Relaxed structures: F-43m BN(110) on Ia-3 Y2O3(110)

8 cells of BN(110) on 1 of Y2O3(110), with [1-1-2] along [1-1-1]; the film is strained by +3.6% and +3.6% in the plane and −0.6% along its normal. The learned potential PET-MAD placed the film on the substrate, for up to three pairs of terminations. DFT then relaxed up to 6 Å on each side of the interface, with the rest of the substrate held and the rest of the film rigid, and the same atoms of each slab alone.

The strained slab of F-43m BN(110) alone (88 B and 88 N atoms), relaxed in r2SCAN+rVV10:
176
Lattice="9.167 0 0 -3.0557 8.6428 0 0 0 25.6" pbc="T T F"
N 4.131 0.469 6.511
N 8.714 0.469 6.512
N 1.079 2.627 6.51
N 5.659 2.63 6.51
N 2.602 4.788 6.509
N 7.189 4.787 6.506
N -0.456 6.949 6.512
N 4.13 6.95 6.511
B -0.225 1.93 6.702
B 4.357 1.929 6.703
B 1.299 4.089 6.703
B 5.886 4.09 6.704
B -1.759 6.248 6.703
B 2.828 6.249 6.704
B -0.225 8.409 6.707
B 4.356 8.411 6.704
N 1.888 0.431 7.694
N 6.47 0.434 7.69
B 1.917 2.033 7.672
B 6.497 2.035 7.672
N 3.416 2.595 7.691
N 7.997 2.592 7.689
B -1.14 4.192 7.667
B 3.442 4.196 7.67
N 0.356 4.758 7.688
N 4.942 4.755 7.69
B 0.386 6.358 7.672
B 4.969 6.356 7.673
N 1.886 6.916 7.691
N 6.469 6.918 7.691
B -2.67 8.519 7.674
B 1.915 8.516 7.671
N 4.209 0.415 9.012
N 8.788 0.417 9.015
B -0.372 2.036 9.018
B 4.211 2.034 9.018
N 1.154 2.576 9.012
N 5.736 2.579 9.013
B 1.151 4.195 9.015
B 5.738 4.197 9.017
N 2.678 4.732 9.012
N 7.266 4.732 9.009
B -1.905 6.351 9.018
B 2.68 6.351 9.017
N -0.38 6.893 9.013
N 4.205 6.896 9.014
B -0.371 8.512 9.021
B 4.208 8.515 9.018
N 1.911 0.416 10.266
N 6.494 0.416 10.266
B 1.909 2.039 10.266
B 6.492 2.039 10.266
N 3.438 2.577 10.266
N 8.022 2.577 10.266
B -1.147 4.199 10.266
B 3.436 4.199 10.266
N 0.383 4.738 10.266
N 4.966 4.738 10.266
B 0.381 6.36 10.266
B 4.964 6.36 10.266
N 1.911 6.899 10.266
N 6.494 6.899 10.266
B -2.675 8.521 10.266
B 1.909 8.521 10.266
N 4.202 0.416 11.535
N 8.786 0.416 11.535
B -0.383 2.039 11.535
B 4.2 2.039 11.535
N 1.147 2.577 11.535
N 5.73 2.577 11.535
B 1.145 4.199 11.535
B 5.728 4.199 11.535
N 2.674 4.738 11.535
N 7.258 4.738 11.535
B -1.911 6.36 11.535
B 2.673 6.36 11.535
N -0.381 6.899 11.535
N 4.202 6.899 11.535
B -0.383 8.521 11.535
B 4.2 8.521 11.535
N 1.911 0.416 12.804
N 6.494 0.416 12.804
B 1.909 2.039 12.804
B 6.492 2.039 12.804
N 3.438 2.577 12.804
N 8.022 2.577 12.804
B -1.147 4.199 12.804
B 3.436 4.199 12.804
N 0.383 4.738 12.804
N 4.966 4.738 12.804
B 0.381 6.36 12.804
B 4.964 6.36 12.804
N 1.911 6.899 12.804
N 6.494 6.899 12.804
B -2.675 8.521 12.804
B 1.909 8.521 12.804
N 4.202 0.416 14.072
N 8.786 0.416 14.072
B -0.383 2.039 14.072
B 4.2 2.039 14.072
N 1.147 2.577 14.072
N 5.73 2.577 14.072
B 1.145 4.199 14.072
B 5.728 4.199 14.072
N 2.674 4.738 14.072
N 7.258 4.738 14.072
B -1.911 6.36 14.072
B 2.673 6.36 14.072
N -0.381 6.899 14.072
N 4.202 6.899 14.072
B -0.383 8.521 14.072
B 4.2 8.521 14.072
N 1.911 0.416 15.341
N 6.494 0.416 15.341
B 1.909 2.039 15.341
B 6.492 2.039 15.341
N 3.438 2.577 15.341
N 8.022 2.577 15.341
B -1.147 4.199 15.341
B 3.436 4.199 15.341
N 0.383 4.738 15.341
N 4.966 4.738 15.341
B 0.381 6.36 15.341
B 4.964 6.36 15.341
N 1.911 6.899 15.341
N 6.494 6.899 15.341
B -2.675 8.521 15.341
B 1.909 8.521 15.341
N 4.204 0.415 16.596
N 8.788 0.415 16.596
B -0.377 2.035 16.584
B 4.207 2.035 16.584
N 1.148 2.575 16.596
N 5.732 2.575 16.596
B 1.151 4.195 16.584
B 5.734 4.195 16.584
N 2.676 4.736 16.596
N 7.26 4.736 16.596
B -1.905 6.356 16.584
B 2.679 6.356 16.584
N -0.38 6.897 16.596
N 4.204 6.897 16.596
B -0.377 8.517 16.584
B 4.207 8.517 16.584
N 1.885 0.435 17.918
N 6.468 0.435 17.918
B 1.913 2.036 17.928
B 6.497 2.036 17.928
N 3.413 2.596 17.918
N 7.996 2.596 17.918
B -1.143 4.197 17.928
B 3.441 4.197 17.928
N 0.357 4.756 17.918
N 4.941 4.756 17.918
B 0.385 6.358 17.928
B 4.969 6.358 17.928
N 1.885 6.917 17.918
N 6.468 6.917 17.918
B -2.671 8.518 17.928
B 1.913 8.518 17.928
B -0.221 1.924 18.892
B 4.363 1.924 18.892
B 1.307 4.085 18.892
B 5.891 4.085 18.892
B -1.749 6.245 18.892
B 2.835 6.245 18.892
B -0.221 8.406 18.892
B 4.363 8.406 18.892
N 4.132 0.468 19.093
N 8.715 0.468 19.093
N 1.076 2.629 19.093
N 5.66 2.629 19.093
N 2.604 4.789 19.093
N 7.188 4.789 19.093
N -0.452 6.95 19.093
N 4.132 6.95 19.093

The interface (88 B, 88 N, 60 O and 40 Y atoms), relaxed in r2SCAN+rVV10:
276
Lattice="9.167 0 0 -3.0557 8.6428 0 0 0 44.8" pbc="T T F"
O 3.828 2.338 6.623
O 0.858 4.26 6.56
Y 4.315 0.217 6.749
O 6.652 5.924 6.778
O 2.449 6.985 6.821
Y 1.542 2.227 6.928
Y 4.61 6.529 6.955
O -0.659 1.963 7.13
Y -1.24 4.171 7.102
O 2.268 0.02 7.167
Y 1.724 5.346 8.269
O 4.039 5.229 8.546
O 5.252 7.834 8.504
O 5.252 0.819 8.568
Y -1.715 7.266 8.579
Y 4.409 2.998 8.659
O 2.087 3.108 8.845
O 6.603 3.384 8.801
O -0.465 5.402 8.802
Y 7.477 1.26 8.906
O -0.732 8.544 10.216
O 2.057 6.441 10.29
Y 4.379 6.633 10.336
O -0.462 2.312 10.482
Y 4.58 0.002 10.569
Y -1.515 4.332 10.554
O 6.586 6.342 10.617
Y 1.736 2.026 10.786
O 4.054 2.213 10.786
O 6.852 0.077 10.878
Y -1.329 7.422 12.175
O 6.584 3.242 12.255
O -0.473 5.26 12.336
O 4.05 5.587 12.263
Y 7.838 1.361 12.419
Y 1.726 5.683 12.419
O 2.061 3.468 12.501
O 0.862 0.806 12.583
O 0.861 7.841 12.574
Y 4.385 3.381 12.662
Y 7.441 4.462 14.047
O 3.917 8.638 13.971
O -2.329 6.713 14.052
O 3.783 1.839 14.209
Y 1.528 2.161 14.29
Y 4.583 6.482 14.29
O -0.727 2.482 14.371
O 2.329 6.251 14.528
Y 1.726 8.502 14.533
O 5.25 4.326 14.609
Y 7.838 0.94 15.918
O 2.194 3.515 15.997
O -0.862 5.123 16.006
O 0.994 0.853 16.079
Y 4.385 2.96 16.161
Y -1.726 7.282 16.161
O 0.473 7.704 16.244
O 5.638 1.08 16.325
O 5.117 7.377 16.317
Y 1.329 5.542 16.404
O 5.385 4.231 17.713
O 8.173 2.119 17.794
Y 1.329 2.301 17.789
Y 4.583 0 18.032
Y -1.528 4.321 18.032
O 2.583 6.624 17.951
O 3.529 2.018 18.114
Y 4.782 6.342 18.276
O -2.061 6.524 18.27
O 0.727 4.412 18.352
Y 4.782 3.115 19.647
O 0.453 7.545 19.708
O 5.643 0.952 19.79
O 1.009 1.304 19.806
Y 7.832 1.391 19.898
Y 1.718 5.672 19.907
O 5.148 7.81 19.931
O 3.889 5.13 20.006
O 6.98 3.537 20.136
Y -1.734 7.7 20.126
O 3.663 2.391 21.439
Y 4.365 0.155 21.476
O 0.876 4.329 21.633
O 6.941 6.088 21.676
Y 4.591 6.465 21.733
Y 1.518 2.133 21.84
O 2.336 6.849 21.805
O 8.441 1.974 21.998
O -0.868 8.64 22.135
Y -1.275 4.154 22.236
O 5.336 0.937 23.212
O 4.039 5.059 23.221
O 5.389 7.864 23.221
Y 1.851 5.342 23.396
Y 4.455 2.986 23.5
Y -1.792 7.262 23.525
Y 7.369 1.019 23.637
O 2.334 3.119 24.118
O 6.878 3.205 24.069
O -0.429 5.461 24.12
B 1.949 3.453 25.512
B 6.542 3.612 25.455
B -1.009 5.666 25.525
N 6.679 5.153 25.591
N 8.232 0.721 25.72
N 3.643 0.764 25.674
N 0.518 2.86 25.655
N 5.097 2.898 25.689
N 2.13 5.117 25.656
N 3.656 7.243 25.662
N -0.923 7.315 25.67
B 4.932 1.44 25.902
B 0.373 1.456 25.914
B 3.458 5.763 25.866
B 4.971 7.884 25.906
B 0.384 7.969 25.894
N 2.808 2.938 26.831
N 7.402 2.955 26.817
B -0.266 3.495 26.81
N -0.21 5.103 26.813
N 4.377 5.097 26.84
B 1.286 5.635 26.833
B 5.93 5.632 26.804
N 1.314 7.275 26.847
N 1.311 0.786 26.867
N 5.893 0.785 26.852
B 2.8 1.368 26.852
B 7.383 1.382 26.879
B 4.313 3.488 26.852
N 5.918 7.255 26.856
B -1.746 7.822 26.863
B 2.81 7.825 26.85
B 2.044 3.491 28.121
B 6.644 3.5 28.109
N 2.054 5.119 28.148
N 6.644 5.112 28.139
B -0.995 5.639 28.116
N 3.577 0.804 28.163
N 8.158 0.806 28.167
B 0.518 1.361 28.183
B 5.092 1.359 28.185
N 0.517 2.959 28.157
N 5.099 2.961 28.157
B 3.579 5.653 28.16
N -1 7.279 28.153
N 3.579 7.284 28.156
B 0.514 7.826 28.175
B 5.104 7.824 28.176
N 1.29 0.797 29.41
N 5.874 0.797 29.41
B 2.82 1.336 29.41
B 7.403 1.336 29.41
N 2.818 2.958 29.41
N 7.401 2.958 29.41
B -0.236 3.497 29.41
B 4.348 3.497 29.41
N -0.238 5.118 29.41
N 4.346 5.118 29.41
B 1.292 5.657 29.41
B 5.876 5.657 29.41
N 1.29 7.279 29.41
N 5.873 7.279 29.41
B -1.763 7.818 29.41
B 2.82 7.818 29.41
N 3.582 0.797 30.679
N 8.165 0.797 30.679
B 0.528 1.336 30.679
B 5.112 1.336 30.679
N 0.526 2.958 30.679
N 5.11 2.958 30.679
B 2.056 3.497 30.679
B 6.64 3.497 30.679
N 2.054 5.118 30.679
N 6.637 5.118 30.679
B -1 5.657 30.679
B 3.584 5.657 30.679
N -1.002 7.279 30.679
N 3.582 7.279 30.679
B 0.528 7.818 30.679
B 5.112 7.818 30.679
N 1.29 0.797 31.948
N 5.874 0.797 31.948
B 2.82 1.336 31.948
B 7.403 1.336 31.948
N 2.818 2.958 31.948
N 7.401 2.958 31.948
B -0.236 3.497 31.948
B 4.348 3.497 31.948
N -0.238 5.118 31.948
N 4.346 5.118 31.948
B 1.292 5.657 31.948
B 5.876 5.657 31.948
N 1.29 7.279 31.948
N 5.873 7.279 31.948
B -1.763 7.818 31.948
B 2.82 7.818 31.948
N 3.582 0.797 33.216
N 8.165 0.797 33.216
B 0.528 1.336 33.216
B 5.112 1.336 33.216
N 0.526 2.958 33.216
N 5.11 2.958 33.216
B 2.056 3.497 33.216
B 6.64 3.497 33.216
N 2.054 5.118 33.216
N 6.637 5.118 33.216
B -1 5.657 33.216
B 3.584 5.657 33.216
N -1.002 7.279 33.216
N 3.582 7.279 33.216
B 0.528 7.818 33.216
B 5.112 7.818 33.216
N 1.29 0.797 34.485
N 5.874 0.797 34.485
B 2.82 1.336 34.485
B 7.403 1.336 34.485
N 2.818 2.958 34.485
N 7.401 2.958 34.485
B -0.236 3.497 34.485
B 4.348 3.497 34.485
N -0.238 5.118 34.485
N 4.346 5.118 34.485
B 1.292 5.657 34.485
B 5.876 5.657 34.485
N 1.29 7.279 34.485
N 5.873 7.279 34.485
B -1.763 7.818 34.485
B 2.82 7.818 34.485
N 3.58 0.798 35.74
N 8.163 0.798 35.74
B 0.522 1.34 35.727
B 5.106 1.34 35.727
N 0.524 2.959 35.74
N 5.107 2.959 35.74
B 2.05 3.501 35.727
B 6.634 3.501 35.727
N 2.052 5.119 35.74
N 6.635 5.119 35.74
B -1.005 5.662 35.727
B 3.578 5.662 35.727
N -1.004 7.28 35.74
N 3.58 7.28 35.74
B 0.522 7.822 35.727
B 5.106 7.822 35.727
N 1.316 0.779 37.061
N 5.899 0.779 37.061
B 2.816 1.339 37.072
B 7.4 1.339 37.072
N 2.844 2.94 37.061
N 7.427 2.94 37.061
B -0.239 3.5 37.072
B 4.344 3.5 37.072
N -0.212 5.1 37.061
N 4.372 5.1 37.061
B 1.289 5.661 37.072
B 5.872 5.661 37.072
N 1.316 7.261 37.061
N 5.899 7.261 37.061
B -1.767 7.821 37.072
B 2.816 7.821 37.072
B 0.366 1.451 38.035
B 4.95 1.451 38.035
B 1.894 3.611 38.035
B 6.478 3.611 38.035
B -1.162 5.772 38.035
B 3.422 5.772 38.035
B 0.366 7.933 38.035
B 4.95 7.933 38.035
N 3.654 0.748 38.237
N 8.237 0.748 38.237
N 0.598 2.909 38.237
N 5.182 2.909 38.237
N 2.126 5.069 38.237
N 6.71 5.069 38.237
N -0.93 7.23 38.237
N 3.654 7.23 38.237
